Relaxed surfaces of ZnCu4 (I4/mmm)

Miller indices refer to the conventional cell with roughly a = 2.6 Å, c = 18.2 Å. A slab's termination, or an adsorbate's site, needn't be the most stable one. Unless it was free, the lattice is the bulk crystal's, which may come from another functional.

A (105) slab (16 Cu and 4 Zn atoms), relaxed in RPBE:
20
Lattice="2.6483 0 0 -1.3242 11.2962 0 0 0 20.6449" pbc="T T F"
Zn 1.324 8.189 6.894
Cu 0 5.894 7.112
Cu 0 1.385 7.185
Cu 1.324 3.633 7.169
Cu 0 10.442 7.177
Cu 0 4.358 9.234
Zn 1.324 6.669 9.242
Cu 1.324 2.097 9.265
Cu 0 8.922 9.278
Cu 1.324 11.153 9.275
Cu 1.324 0.574 11.369
Cu 0 2.805 11.367
Zn 1.324 5.058 11.403
Cu 0 7.369 11.411
Cu 1.324 9.63 11.38
Cu 0 1.285 13.468
Cu 0 5.833 13.533
Cu 1.324 8.094 13.476
Cu 0 10.342 13.46
Zn 1.324 3.537 13.751

A (105) slab with H added as an adsorbate (48 Cu, 1 H and 12 Zn atoms), relaxed in RPBE with the first 30 atoms held:
61
Lattice="7.945 0 0 -1.3242 11.2962 0 0 0 20.6449" pbc="T T F"
Zn 1.324 8.189 5.644
Zn 3.973 8.189 5.644
Zn 6.621 8.189 5.644
Cu 0 1.385 5.935
Cu 2.648 1.385 5.935
Cu 5.297 1.385 5.935
Cu 1.324 3.633 5.919
Cu 3.973 3.633 5.919
Cu 6.621 3.633 5.919
Cu 0 5.894 5.862
Cu 2.648 5.894 5.862
Cu 5.297 5.894 5.862
Cu 0 10.442 5.927
Cu 2.648 10.442 5.927
Cu 5.297 10.442 5.927
Cu 1.324 2.097 8.015
Cu 3.973 2.097 8.015
Cu 6.621 2.097 8.015
Cu 0 4.358 7.984
Cu 2.648 4.358 7.984
Cu 5.297 4.358 7.984
Zn 1.324 6.669 7.992
Zn 3.973 6.669 7.992
Zn 6.621 6.669 7.992
Cu 0 8.922 8.028
Cu 2.648 8.922 8.028
Cu 5.297 8.922 8.028
Cu 1.324 11.153 8.025
Cu 3.973 11.153 8.025
Cu 6.621 11.153 8.025
Cu 1.331 0.573 10.112
Cu 3.978 0.566 10.118
Cu 6.624 0.572 10.112
Cu 2.654 2.803 10.115
Cu 5.302 2.802 10.115
Cu 1.308 9.636 10.149
Cu 3.997 9.636 10.149
Cu 6.625 9.625 10.118
Cu 0.005 2.78 10.153
Zn 1.328 5.049 10.165
Zn 3.977 5.051 10.168
Zn 6.628 5.051 10.162
Cu 0.008 7.372 10.164
Cu 2.653 7.373 10.159
Cu 5.301 7.368 10.164
Cu 2.672 1.3 12.211
Cu 5.281 1.299 12.212
Cu 1.328 8.093 12.232
Cu 3.98 8.09 12.231
Cu 6.626 8.062 12.222
Cu 2.654 10.334 12.203
Cu 0.007 1.278 12.272
Cu 0.009 5.827 12.295
Cu 2.65 5.836 12.29
Cu 5.301 5.824 12.295
Cu 0.003 10.335 12.259
Cu 5.303 10.335 12.258
Zn 1.329 3.534 12.532
Zn 3.974 3.547 12.544
Zn 6.626 3.531 12.525
H 6.626 11.061 13.155

A (105) slab with H added as an adsorbate (48 Cu, 1 H and 12 Zn atoms), relaxed in RPBE with the first 30 atoms held:
61
Lattice="7.945 0 0 -1.3242 11.2962 0 0 0 20.6449" pbc="T T F"
Zn 1.324 8.189 5.644
Zn 3.973 8.189 5.644
Zn 6.621 8.189 5.644
Cu 0 1.385 5.935
Cu 2.648 1.385 5.935
Cu 5.297 1.385 5.935
Cu 1.324 3.633 5.919
Cu 3.973 3.633 5.919
Cu 6.621 3.633 5.919
Cu 0 5.894 5.862
Cu 2.648 5.894 5.862
Cu 5.297 5.894 5.862
Cu 0 10.442 5.927
Cu 2.648 10.442 5.927
Cu 5.297 10.442 5.927
Cu 1.324 2.097 8.015
Cu 3.973 2.097 8.015
Cu 6.621 2.097 8.015
Cu 0 4.358 7.984
Cu 2.648 4.358 7.984
Cu 5.297 4.358 7.984
Zn 1.324 6.669 7.992
Zn 3.973 6.669 7.992
Zn 6.621 6.669 7.992
Cu 0 8.922 8.028
Cu 2.648 8.922 8.028
Cu 5.297 8.922 8.028
Cu 1.324 11.153 8.025
Cu 3.973 11.153 8.025
Cu 6.621 11.153 8.025
Cu 1.332 0.561 10.136
Cu 3.972 0.56 10.136
Cu 6.625 0.569 10.119
Cu 0.003 2.799 10.119
Cu 2.654 2.798 10.115
Cu 5.301 2.799 10.115
Cu 1.327 9.629 10.097
Cu 3.961 9.63 10.143
Cu 6.639 9.629 10.144
Zn 1.329 5.046 10.159
Zn 3.977 5.05 10.162
Zn 6.625 5.051 10.162
Cu 0.018 7.375 10.182
Cu 2.641 7.378 10.181
Cu 5.301 7.368 10.16
Cu 0.006 1.278 12.22
Cu 2.652 1.317 12.22
Cu 5.298 1.281 12.218
Cu 3.997 8.075 12.231
Cu 6.605 8.075 12.231
Cu 5.3 10.338 12.202
Cu 0.008 5.83 12.289
Cu 2.647 5.834 12.288
Cu 5.302 5.818 12.296
Cu 1.329 8.101 12.291
Cu 0.011 10.329 12.264
Cu 2.644 10.329 12.263
Zn 1.324 3.536 12.536
Zn 3.979 3.543 12.54
Zn 6.624 3.528 12.523
H 1.327 9.611 13.178

A (105) slab with Cl added as an adsorbate (1 Cl, 48 Cu and 12 Zn atoms), relaxed in RPBE with the first 30 atoms held:
61
Lattice="7.945 0 0 -1.3242 11.2962 0 0 0 20.6449" pbc="T T F"
Zn 1.324 8.189 5.644
Zn 3.973 8.189 5.644
Zn 6.621 8.189 5.644
Cu 0 1.385 5.935
Cu 2.648 1.385 5.935
Cu 5.297 1.385 5.935
Cu 1.324 3.633 5.919
Cu 3.973 3.633 5.919
Cu 6.621 3.633 5.919
Cu 0 5.894 5.862
Cu 2.648 5.894 5.862
Cu 5.297 5.894 5.862
Cu 0 10.442 5.927
Cu 2.648 10.442 5.927
Cu 5.297 10.442 5.927
Cu 1.324 2.097 8.015
Cu 3.973 2.097 8.015
Cu 6.621 2.097 8.015
Cu 0 4.358 7.984
Cu 2.648 4.358 7.984
Cu 5.297 4.358 7.984
Zn 1.324 6.669 7.992
Zn 3.973 6.669 7.992
Zn 6.621 6.669 7.992
Cu 0 8.922 8.028
Cu 2.648 8.922 8.028
Cu 5.297 8.922 8.028
Cu 1.324 11.153 8.025
Cu 3.973 11.153 8.025
Cu 6.621 11.153 8.025
Cu 1.328 0.546 10.148
Cu 3.974 0.57 10.114
Cu 6.626 0.569 10.113
Cu 0.005 2.797 10.108
Cu 2.65 2.799 10.109
Cu 5.301 2.798 10.114
Zn 1.33 5.043 10.15
Zn 3.975 5.049 10.144
Cu 3.977 9.618 10.119
Zn 6.623 5.043 10.151
Cu 0.005 7.37 10.193
Cu 2.63 7.374 10.196
Cu 5.322 7.374 10.194
Cu 1.317 9.618 10.153
Cu 6.635 9.618 10.153
Cu -0.008 1.301 12.215
Cu 2.664 1.303 12.215
Cu 5.3 1.3 12.221
Cu 3.976 8.088 12.231
Cu 2.684 10.36 12.184
Cu 5.269 10.361 12.185
Cu 0.004 5.762 12.258
Cu 2.66 5.797 12.28
Cu 5.29 5.797 12.279
Cu 1.38 8.057 12.295
Cu 6.572 8.056 12.295
Cu 0.004 10.391 12.269
Zn 1.33 3.518 12.531
Zn 3.977 3.531 12.53
Zn 6.62 3.522 12.534
Cl 0.001 8.822 14.135

A (105) slab with Cl added as an adsorbate (1 Cl, 48 Cu and 12 Zn atoms), relaxed in RPBE with the first 30 atoms held:
61
Lattice="7.945 0 0 -1.3242 11.2962 0 0 0 20.6449" pbc="T T F"
Zn 1.324 8.189 5.644
Zn 3.973 8.189 5.644
Zn 6.621 8.189 5.644
Cu 0 1.385 5.935
Cu 2.648 1.385 5.935
Cu 5.297 1.385 5.935
Cu 1.324 3.633 5.919
Cu 3.973 3.633 5.919
Cu 6.621 3.633 5.919
Cu 0 5.894 5.862
Cu 2.648 5.894 5.862
Cu 5.297 5.894 5.862
Cu 0 10.442 5.927
Cu 2.648 10.442 5.927
Cu 5.297 10.442 5.927
Cu 1.324 2.097 8.015
Cu 3.973 2.097 8.015
Cu 6.621 2.097 8.015
Cu 0 4.358 7.984
Cu 2.648 4.358 7.984
Cu 5.297 4.358 7.984
Zn 1.324 6.669 7.992
Zn 3.973 6.669 7.992
Zn 6.621 6.669 7.992
Cu 0 8.922 8.028
Cu 2.648 8.922 8.028
Cu 5.297 8.922 8.028
Cu 1.324 11.153 8.025
Cu 3.973 11.153 8.025
Cu 6.621 11.153 8.025
Cu 1.33 0.551 10.142
Cu 3.973 0.55 10.143
Cu 6.625 0.567 10.111
Cu 0.002 2.795 10.112
Cu 2.654 2.795 10.107
Cu 5.3 2.796 10.111
Cu 5.3 7.362 10.145
Cu 3.957 9.627 10.145
Cu 6.643 9.627 10.146
Zn 1.328 5.037 10.151
Zn 3.978 5.046 10.151
Zn 6.623 5.045 10.151
Cu 0.022 7.371 10.185
Cu 2.635 7.374 10.184
Cu 1.327 9.625 10.157
Cu -0.009 1.297 12.217
Cu 2.651 1.33 12.202
Cu 5.312 1.299 12.216
Cu 4.009 8.058 12.213
Cu 6.591 8.057 12.212
Cu 5.3 10.338 12.198
Cu -0.003 5.8 12.277
Cu 2.659 5.801 12.276
Cu 5.3 5.805 12.288
Cu 1.328 8.04 12.292
Cu -0.04 10.353 12.271
Cu 2.695 10.353 12.269
Zn 1.324 3.529 12.52
Zn 3.98 3.532 12.524
Zn 6.623 3.532 12.528
Cl 1.331 9.604 14.143

A (105) slab with Cl added as an adsorbate (1 Cl, 48 Cu and 12 Zn atoms), relaxed in RPBE with the first 30 atoms held:
61
Lattice="7.945 0 0 -1.3242 11.2962 0 0 0 20.6449" pbc="T T F"
Zn 1.324 8.189 5.644
Zn 3.973 8.189 5.644
Zn 6.621 8.189 5.644
Cu 0 1.385 5.935
Cu 2.648 1.385 5.935
Cu 5.297 1.385 5.935
Cu 1.324 3.633 5.919
Cu 3.973 3.633 5.919
Cu 6.621 3.633 5.919
Cu 0 5.894 5.862
Cu 2.648 5.894 5.862
Cu 5.297 5.894 5.862
Cu 0 10.442 5.927
Cu 2.648 10.442 5.927
Cu 5.297 10.442 5.927
Cu 1.324 2.097 8.015
Cu 3.973 2.097 8.015
Cu 6.621 2.097 8.015
Cu 0 4.358 7.984
Cu 2.648 4.358 7.984
Cu 5.297 4.358 7.984
Zn 1.324 6.669 7.992
Zn 3.973 6.669 7.992
Zn 6.621 6.669 7.992
Cu 0 8.922 8.028
Cu 2.648 8.922 8.028
Cu 5.297 8.922 8.028
Cu 1.324 11.153 8.025
Cu 3.973 11.153 8.025
Cu 6.621 11.153 8.025
Cu 1.33 0.571 10.109
Cu 3.976 0.574 10.112
Cu 6.622 0.57 10.113
Cu 0.003 2.789 10.097
Cu 2.649 2.805 10.109
Cu 5.303 2.804 10.109
Zn 3.976 5.047 10.13
Cu 1.325 9.61 10.148
Cu 3.976 9.628 10.121
Cu 6.627 9.61 10.148
Zn 1.315 5.059 10.188
Zn 6.638 5.06 10.189
Cu 0.004 7.366 10.19
Cu 2.636 7.372 10.189
Cu 5.317 7.373 10.186
Cu -0.001 1.288 12.212
Cu 2.657 1.29 12.212
Cu 5.3 1.286 12.216
Cu 3.977 8.099 12.226
Cu 0.004 10.386 12.183
Cu 2.664 10.356 12.198
Cu 5.29 10.355 12.2
Cu 2.686 5.789 12.264
Cu 5.268 5.79 12.262
Cu 1.373 8.112 12.289
Cu 6.58 8.11 12.288
Cu 0.003 5.771 12.355
Zn 1.332 3.505 12.524
Zn 3.978 3.513 12.546
Zn 6.619 3.505 12.527
Cl 0.007 7.46 14.166
